Relaxed structures from a DFT study of interstitial H in amorphous In-Ga-Zn oxide (In:Ga:Zn = 5:1:3)

They can include metastable forms and reference structures, such as a clean host or a free molecule. Learned potentials proposed many of the starting structures, and made any amorphous part.

A periodic cell (Ga8HIn40O96Zn24, charge -1), relaxed in HSE06:
169
Lattice="12.8931 0 0 0 12.8931 0 0 0 12.8931" pbc="T T T"
In 9.731 8.438 0.025
In 0.995 10.57 0.017
O 3.861 4.028 0.068
In 5.711 10.223 0.16
In 6.37 6.816 0.289
O 11.453 1.417 0.393
O 1.397 2.602 0.495
Zn 2.712 5.593 0.504
O 8.746 12.58 0.572
Zn 0.174 4.125 0.694
O 4.26 6.855 0.725
O 4.695 11.949 0.65
O 1.907 12.306 0.769
O 6.046 1.948 1.067
O 8.212 7.291 1.105
O 0.11 9.164 1.101
O 9.357 2.786 1.244
O 6.955 4.845 1.196
In 3.269 2.377 1.347
Zn 7.949 1.372 1.365
In 9.123 4.955 1.362
O 1.004 5.739 1.386
O 7.219 10.183 1.557
Zn 0.873 7.582 1.833
O 4.605 9.471 1.813
O 10.534 6.349 1.997
O 9.946 9.37 1.98
In 8.857 11.275 2.202
In 3.592 11.879 2.334
Ga 4.216 7.744 2.403
In 11.04 1.801 2.466
O 12.133 3.749 2.462
Zn 11.79 9.525 2.565
O 3.772 0.999 2.797
O 2.605 3.643 2.89
O 2.463 7.803 2.923
O 10.193 12.73 3.029
Zn 5.572 1.618 3.075
O 5.381 6.475 3.149
In 9.077 7.615 3.1
O 7.264 0.688 3.195
O 0.082 1.181 3.248
H 7.816 3.117 3.182
In 6.66 4.824 3.286
In 12.012 5.738 3.3
In 6.181 9.821 3.348
O 8.622 5.484 3.528
O 12.484 7.8 3.461
In 0.827 3.114 3.707
O 2.271 11.193 3.797
O 5.14 11.57 3.937
O 5.397 3.361 4.043
O 12.001 10.705 4.14
Zn 3.688 4.329 4.229
Zn 2.751 9.363 4.23
O 8.168 10.894 4.183
Ga 8.339 1.758 4.258
O 10.1 2.424 4.282
O 7.327 8.243 4.254
O 4.586 8.691 4.272
In 0.454 12.376 4.374
O 0.859 5.311 4.547
Zn 2.017 6.818 4.568
Ga 5.399 7.147 4.982
O 10.073 8.248 4.971
In 10.138 12.055 5.018
In 9.366 4.283 5.09
Zn 6.765 12.248 5.076
O 11.178 5.228 5.202
O 3.72 6.083 5.277
In 12.212 8.772 5.303
In 3.662 12.054 5.419
O 6.503 5.595 5.486
O 1.493 8.507 5.485
O 8.433 0.368 5.6
O 1.934 0.24 5.711
O 7.813 2.986 5.661
O 0.692 2.963 5.815
In 8.328 9.389 5.759
O 11.878 0.015 5.945
O 3.627 3.518 6.119
O 5.203 0.307 6.163
In 5.848 3.635 6.176
Zn 2.368 2.027 6.411
Zn 10.173 6.825 6.36
In 0.088 5.214 6.533
O 3.625 10.311 6.587
In 12.033 2.003 6.706
O 5.697 7.937 6.716
O 6.747 10.681 6.675
O 9.558 10.877 6.699
Ga 3.473 5.217 6.922
O 12.574 10.062 6.913
O 9.066 5.314 6.99
O 12.024 7.135 6.963
Zn 8.247 1.645 7.084
Ga 5.266 9.668 7.222
In 7.19 6.474 7.284
In 1.732 9.528 7.258
O 8.636 8.062 7.424
O 10.146 2.213 7.484
O 1.9 5.731 7.612
Zn 12.665 12.023 7.622
O 6.268 2.363 7.749
Ga 4.976 1.023 7.832
O 5.127 5.109 7.756
Zn 10.862 10.176 7.898
Zn 8.038 11.645 7.936
O 3.2 1.449 8.101
O 12.181 4.01 8.076
O 12.858 1.091 8.423
O 1.431 11.313 8.515
In 10.026 4.067 8.551
O 8.402 0.558 8.722
Zn 11.634 7.294 8.857
O 2.181 8.456 8.935
O 5.073 9.798 9.082
O 11.276 11.743 9.087
In 1.888 0.344 9.219
In 10.502 0.779 9.241
O 6.909 6.822 9.317
O 5.696 0.375 9.365
O 8.08 3.963 9.432
O 10.77 8.951 9.355
In 8.698 8.654 9.467
O 8.076 10.604 9.589
O 10.334 5.841 9.731
In 2.059 6.372 9.689
In 7.004 2.074 9.769
In 5.375 5.172 9.801
In 0.093 3.29 9.977
Zn 5.472 8.135 9.964
Zn 5.323 11.516 9.954
O 2.015 4.233 10.086
O 0.01 6.64 10.113
In 2.287 10.1 10.13
O 10.863 2.688 10.171
O 4.078 6.72 10.217
O 3.248 11.98 10.353
O 5.173 3.238 10.538
In 8.349 5.688 10.668
Zn 11.498 10.527 10.673
O 1.299 1.613 10.8
O 0.329 9.567 11.073
O 9.789 0.402 11.172
In 3.119 2.923 11.209
O 8.62 7.707 11.278
Ga 11.232 5.647 11.402
In 8.437 11.71 11.354
O 6.48 5.425 11.609
Ga 0.217 7.783 11.599
O 6.384 11.776 11.652
O 7.627 2.253 11.757
O 12.383 4.292 11.777
O 1.898 7.078 11.93
O 5.652 8.481 11.929
In 9.818 2.483 12.04
O 9.996 10.393 12.014
Zn 3.605 8.032 12.143
O 2.914 9.897 12.123
O 9.639 4.798 12.172
O 12.483 11.969 12.173
Zn 3.285 12.356 12.217
O 3.865 1.349 12.342
O 11.441 7.299 12.254
In 6.066 3.565 12.604
Zn 5.712 0.513 12.678
In 0.523 0.889 12.735
Zn 10.688 12.499 12.793

A periodic cell (Ga8HIn40O96Zn24, charge -1), relaxed in r2SCAN:
169
Lattice="12.8931 0 0 0 12.8931 0 0 0 12.8931" pbc="T T T"
Zn 2.749 5.615 0.074
In 9.785 8.451 0.075
In 1.067 10.551 0.054
In 5.631 10.294 0.208
In 6.426 6.902 0.262
O 11.48 1.442 0.409
O 4.288 6.87 0.583
O 8.826 12.552 0.582
O 4.729 12.093 0.744
Zn 0.28 4.142 0.767
O 1.977 12.308 0.826
O 1.443 2.549 0.938
O 5.868 2.028 1.017
Zn 7.94 1.404 1.137
In 3.517 2.524 1.102
O 8.26 7.26 1.142
O 0.18 9.114 1.13
O 6.841 4.862 1.21
O 9.342 2.808 1.322
In 9.041 4.967 1.411
O 1.312 5.673 1.394
O 7.18 10.205 1.59
Zn 0.905 7.486 1.864
O 4.533 9.55 1.889
O 9.935 9.394 2.027
O 10.488 6.306 2.143
Ga 4.132 7.769 2.192
H 2.882 4.849 2.311
In 8.819 11.307 2.26
O 3.685 4.304 2.441
In 3.543 12.112 2.406
In 11.07 1.848 2.472
O 12.229 3.741 2.512
Zn 11.801 9.468 2.555
O 3.743 1.305 2.854
O 7.447 0.891 2.994
Zn 5.679 1.499 3.043
O 2.495 7.863 2.953
O 5.442 6.875 3.1
In 6.272 4.994 3.239
In 9.027 7.58 3.164
O 0.016 1.054 3.255
O 9.993 12.866 3.252
In 11.998 5.681 3.408
O 12.489 7.771 3.434
In 6.14 9.912 3.399
O 8.39 5.296 3.466
In 0.991 2.927 3.648
O 2.283 11.28 3.878
O 5.534 3.218 4.035
O 5.166 11.83 3.958
Zn 3.546 3.212 4.089
Zn 2.798 9.408 4.206
O 11.925 10.684 4.152
O 8.098 10.871 4.239
Ga 8.648 1.387 4.27
O 10.17 2.458 4.298
O 7.307 8.236 4.327
In 0.447 12.348 4.479
O 0.883 5.367 4.552
Zn 2.092 6.82 4.605
O 4.657 9.055 4.61
Ga 5.397 7.352 5.013
O 10.057 8.206 4.998
In 9.272 4.255 5.064
In 10.198 11.834 5.096
O 11.102 5.207 5.268
In 12.209 8.703 5.309
Zn 6.696 12.192 5.326
O 6.452 5.623 5.417
O 3.795 6.367 5.353
O 1.493 8.573 5.442
O 7.831 2.804 5.457
In 3.636 12.085 5.514
O 8.437 0.206 5.709
In 8.276 9.331 5.843
O 1.904 0.286 5.88
O 0.653 2.998 5.881
O 11.848 12.868 6.016
O 3.696 3.481 6.078
In 5.942 3.607 6.107
O 5.154 0.342 6.312
Zn 10.166 6.768 6.401
In 0.134 5.162 6.533
Zn 2.313 2.108 6.558
In 11.978 2.008 6.691
Ga 3.572 5.259 6.773
O 5.794 8.002 6.81
O 3.583 10.432 6.786
O 6.732 10.716 6.774
O 9.543 10.773 6.801
O 12.535 10.061 6.902
O 8.985 5.242 6.998
O 12.04 7.111 6.97
Zn 8.226 1.625 7.072
In 7.164 6.431 7.278
In 1.693 9.541 7.251
Ga 5.219 9.699 7.263
O 10.1 2.202 7.502
O 1.981 5.693 7.542
O 8.702 7.984 7.459
O 6.368 2.373 7.737
O 5.203 5.114 7.718
Zn 12.631 12.008 7.667
Ga 4.964 1.137 7.945
Zn 10.888 10.095 7.965
Zn 8.079 11.629 8.012
O 12.163 4.046 8.119
O 3.19 1.647 8.344
O 12.796 1.112 8.482
In 10.04 4.073 8.56
O 1.37 11.31 8.57
O 8.427 0.533 8.763
Zn 11.648 7.242 8.856
O 2.153 8.446 8.919
O 5.007 9.833 9.15
O 11.263 11.699 9.131
In 1.817 0.338 9.272
In 10.547 0.782 9.273
O 6.969 6.857 9.341
O 10.815 8.896 9.437
O 5.693 0.448 9.465
O 8.141 3.941 9.518
In 8.723 8.609 9.501
In 2.086 6.37 9.585
O 8.056 10.559 9.645
In 7.13 2.053 9.8
In 5.415 5.232 9.772
O 10.363 5.846 9.779
In 0.1 3.307 10.002
O 2.019 4.249 10.003
Zn 5.583 8.192 9.96
Zn 5.36 11.551 9.959
O 0.023 6.599 10.126
In 2.394 10.1 10.102
O 10.883 2.717 10.203
O 4.119 6.795 10.197
O 5.34 3.239 10.4
O 3.261 12.015 10.351
In 8.403 5.695 10.708
Zn 11.564 10.509 10.698
In 3.272 2.815 10.795
O 1.298 1.654 10.886
O 0.399 9.579 11.093
O 9.821 0.412 11.202
O 8.637 7.713 11.358
In 8.474 11.683 11.396
Ga 11.287 5.635 11.453
O 6.51 5.481 11.595
Ga 0.242 7.791 11.571
O 6.394 11.802 11.676
O 1.947 7.109 11.846
O 7.665 2.209 11.885
O 12.437 4.274 11.872
O 5.727 8.565 11.923
Zn 3.686 8.047 11.976
O 10.082 10.395 12.042
In 9.915 2.524 12.095
O 3.029 9.93 12.129
O 3.886 1.346 12.168
O 9.676 4.802 12.233
O 12.573 11.998 12.233
Zn 3.321 12.339 12.232
O 11.508 7.281 12.325
In 6.073 3.63 12.528
O 3.837 4.071 12.516
Zn 5.724 0.567 12.571
Zn 10.761 12.484 12.778
In 0.607 0.936 12.856

A periodic cell (Ga8HIn40O96Zn24, charge -1), relaxed in HSE06:
169
Lattice="12.8931 0 0 0 12.8931 0 0 0 12.8931" pbc="T T T"
Zn 2.772 5.63 0.077
In 9.753 8.454 0.059
In 1.022 10.563 0.077
In 6.423 6.886 0.243
In 5.678 10.287 0.214
O 11.476 1.462 0.41
O 4.302 6.886 0.596
O 8.824 12.544 0.589
O 4.713 12.046 0.711
O 1.447 2.558 0.841
Zn 0.288 4.154 0.799
O 1.959 12.307 0.817
O 5.941 2.003 0.98
In 3.494 2.535 1.112
O 8.251 7.259 1.127
Zn 7.954 1.394 1.166
O 6.834 4.861 1.198
O 0.191 9.115 1.155
O 9.341 2.811 1.298
In 9.021 4.956 1.42
O 1.336 5.68 1.387
O 7.197 10.212 1.596
Zn 0.916 7.482 1.898
O 4.573 9.526 1.871
O 9.933 9.38 2.014
O 10.468 6.26 2.193
Ga 4.153 7.766 2.217
H 2.98 4.868 2.292
In 8.829 11.301 2.264
O 3.776 4.321 2.408
In 3.554 12.1 2.381
In 11.078 1.863 2.469
O 12.259 3.735 2.547
Zn 11.792 9.444 2.57
O 3.781 1.263 2.766
O 7.439 0.889 3.018
Zn 5.681 1.532 3.022
O 2.513 7.86 2.967
O 5.44 6.851 3.126
In 6.249 4.978 3.225
In 9.032 7.572 3.152
O 10 12.847 3.243
O 12.888 1.043 3.254
O 12.479 7.753 3.45
In 6.153 9.903 3.395
O 8.353 5.269 3.461
In 11.991 5.659 3.458
In 1.019 2.88 3.673
O 2.292 11.283 3.845
O 5.154 11.802 3.945
O 5.527 3.219 4.047
Zn 3.517 3.269 4.092
O 10.124 2.481 4.239
Zn 2.809 9.416 4.204
O 11.941 10.681 4.16
O 8.087 10.874 4.226
Ga 8.638 1.393 4.276
O 7.34 8.242 4.298
In 0.456 12.343 4.457
O 0.849 5.426 4.627
Zn 2.092 6.838 4.634
O 4.671 9.032 4.575
Ga 5.386 7.334 5.022
O 10.07 8.2 4.99
In 9.247 4.261 5.061
In 10.219 11.85 5.087
O 11.077 5.178 5.289
In 12.221 8.693 5.321
Zn 6.71 12.181 5.31
O 6.45 5.618 5.432
O 3.786 6.374 5.388
O 7.832 2.807 5.476
O 1.497 8.603 5.451
In 3.647 12.082 5.491
O 8.46 0.209 5.705
O 1.921 0.281 5.825
In 8.292 9.329 5.818
O 0.63 3.004 5.928
O 11.866 12.865 6.001
O 3.724 3.502 6.108
In 5.942 3.617 6.11
O 5.162 0.313 6.307
Zn 10.164 6.759 6.391
Zn 2.327 2.112 6.51
In 0.135 5.155 6.577
In 12.006 1.976 6.729
Ga 3.579 5.262 6.804
O 5.806 8.007 6.79
O 3.602 10.424 6.751
O 6.759 10.708 6.752
O 9.56 10.767 6.759
O 12.549 10.038 6.915
O 8.979 5.245 7.005
O 12.03 7.096 6.979
Zn 8.247 1.631 7.07
Ga 5.246 9.707 7.25
In 7.163 6.437 7.279
In 1.719 9.556 7.253
O 8.686 7.995 7.449
O 10.133 2.208 7.511
O 1.992 5.688 7.582
O 6.355 2.372 7.727
O 5.214 5.131 7.737
Zn 12.615 11.989 7.673
Ga 4.963 1.128 7.927
Zn 10.883 10.082 7.946
Zn 8.106 11.626 7.997
O 12.176 4.065 8.178
O 3.182 1.605 8.289
O 12.78 1.053 8.485
In 10.053 4.072 8.564
O 1.375 11.323 8.558
O 8.435 0.549 8.753
Zn 11.644 7.232 8.87
O 2.16 8.482 8.932
O 5.076 9.841 9.121
O 11.23 11.692 9.124
In 1.821 0.353 9.256
In 10.546 0.782 9.287
O 6.966 6.86 9.335
O 10.787 8.885 9.416
O 5.689 0.456 9.453
O 8.158 3.943 9.499
In 8.704 8.608 9.486
In 2.09 6.394 9.601
O 8.102 10.567 9.635
In 7.115 2.069 9.775
In 5.407 5.237 9.777
O 10.367 5.832 9.8
Zn 5.553 8.191 9.96
Zn 5.333 11.56 9.957
In 0.1 3.362 10.057
O 2.022 4.268 10.057
O 0.042 6.626 10.127
In 2.287 10.124 10.13
O 10.897 2.706 10.223
O 4.115 6.788 10.201
O 3.231 12.008 10.346
O 5.318 3.25 10.397
In 8.395 5.69 10.689
Zn 11.501 10.474 10.679
In 3.261 2.834 10.846
O 1.293 1.665 10.859
O 0.344 9.583 11.117
O 9.808 0.407 11.201
O 8.637 7.705 11.333
In 8.473 11.687 11.387
Ga 11.244 5.643 11.491
O 6.514 5.471 11.585
Ga 0.235 7.787 11.585
O 6.404 11.79 11.669
O 7.681 2.245 11.824
O 12.42 4.312 11.898
O 1.947 7.129 11.852
O 5.716 8.569 11.929
Zn 3.668 8.09 12.022
O 10.046 10.382 12.039
In 9.889 2.528 12.084
O 2.952 9.944 12.124
O 3.875 1.348 12.185
O 9.646 4.813 12.242
Zn 3.298 12.331 12.228
O 11.49 7.293 12.331
O 12.558 12.014 12.259
In 6.089 3.617 12.517
O 3.861 4.066 12.535
Zn 5.701 0.545 12.571
In 0.595 0.939 12.837
Zn 10.748 12.512 12.785
